Relaxed structures: Si/Si0.3125Ge0.6875 on Si0.3125Ge0.6875(001)

Each layer is strained to the substrate's lattice, and an alloy is one quasirandom cell.

A superlattice of the two layers (Ge34Si62), relaxed in r2SCAN:
96
Lattice="7.8941 0 0 0 7.8941 0 0 0 32.6585" pbc="T T T"
Si 0 0.004 0.705
Si 3.947 0.023 0.666
Si 0.006 3.943 0.694
Si 3.942 3.924 0.657
Si 1.983 0.004 2.008
Si 5.911 0.004 2.006
Si 1.982 3.943 2.004
Si 5.913 3.943 1.993
Si 1.977 1.975 3.335
Si 5.918 1.976 3.332
Si 1.979 5.919 3.327
Si 5.916 5.918 3.324
Si 0 5.92 4.65
Si 0 1.974 4.657
Si 3.948 1.974 4.662
Si 3.948 5.92 4.658
Si 3.948 -0.001 5.985
Si 0 3.948 5.982
Si 3.947 3.948 5.986
Si 0 7.893 5.981
Si 1.973 0 7.311
Si 5.921 0 7.31
Si 1.973 3.947 7.311
Si 5.921 3.947 7.311
Si 1.974 1.974 8.638
Si 5.92 1.973 8.637
Si 1.975 5.92 8.638
Si 5.92 5.921 8.637
Si -0.001 1.974 9.963
Si 3.948 1.974 9.967
Si -0.001 5.92 9.962
Si 3.948 5.92 9.967
Si 3.948 0 11.294
Si 3.949 3.947 11.296
Si 7.892 3.948 11.288
Si 0 7.893 11.286
Si 1.969 -0.001 12.615
Si 5.925 -0.001 12.616
Si 1.969 3.948 12.614
Si 5.926 3.948 12.625
Si 1.966 1.974 13.936
Si 5.929 1.969 13.947
Si 1.961 5.92 13.94
Si 5.933 5.926 13.951
Si 3.943 1.971 15.243
Si 3.943 5.924 15.245
Si 0.005 1.97 15.285
Si 0.005 5.924 15.297
Si 0.025 0.01 16.63
Ge 3.92 -0.001 16.62
Si 0 3.937 16.609
Ge 3.946 3.948 16.607
Si 1.95 0.008 17.999
Ge 5.944 0.007 18.003
Ge 1.943 3.939 18.008
Ge 5.95 3.94 18.012
Ge 1.988 1.942 19.423
Ge 5.903 1.968 19.448
Ge 5.934 5.926 19.421
Ge 1.958 5.953 19.387
Si 3.94 1.969 20.819
Ge 3.935 5.926 20.811
Ge 0.01 5.953 20.845
Ge 0.003 1.943 20.858
Ge 3.94 0.027 22.219
Ge 3.935 3.92 22.212
Ge 0.01 3.957 22.239
Si 0.005 7.886 22.244
Ge 1.946 0.003 23.646
Ge 5.918 3.971 23.644
Ge 5.946 7.87 23.621
Ge 1.974 3.944 23.67
Si 1.937 1.969 25.031
Ge 5.959 1.965 25.036
Si 1.991 5.925 25.024
Si 5.904 5.93 25.029
Si 0.032 1.969 26.424
Ge 3.917 1.963 26.374
Ge 0.006 5.925 26.401
Si 3.943 5.931 26.35
Ge 3.943 3.979 27.743
Si 0.031 0.024 27.778
Si 0.006 3.923 27.755
Ge 3.917 7.862 27.773
Ge 5.945 0.006 29.142
Ge 5.947 3.941 29.141
Si 1.951 -0.001 29.152
Ge 1.949 3.947 29.15
Ge 1.959 5.947 30.544
Ge 1.999 1.946 30.559
Ge 5.895 1.973 30.582
Ge 5.937 5.921 30.557
Ge 0.005 1.968 31.983
Si 3.942 1.969 31.971
Ge 0.004 5.927 31.998
Ge 3.944 5.925 31.964
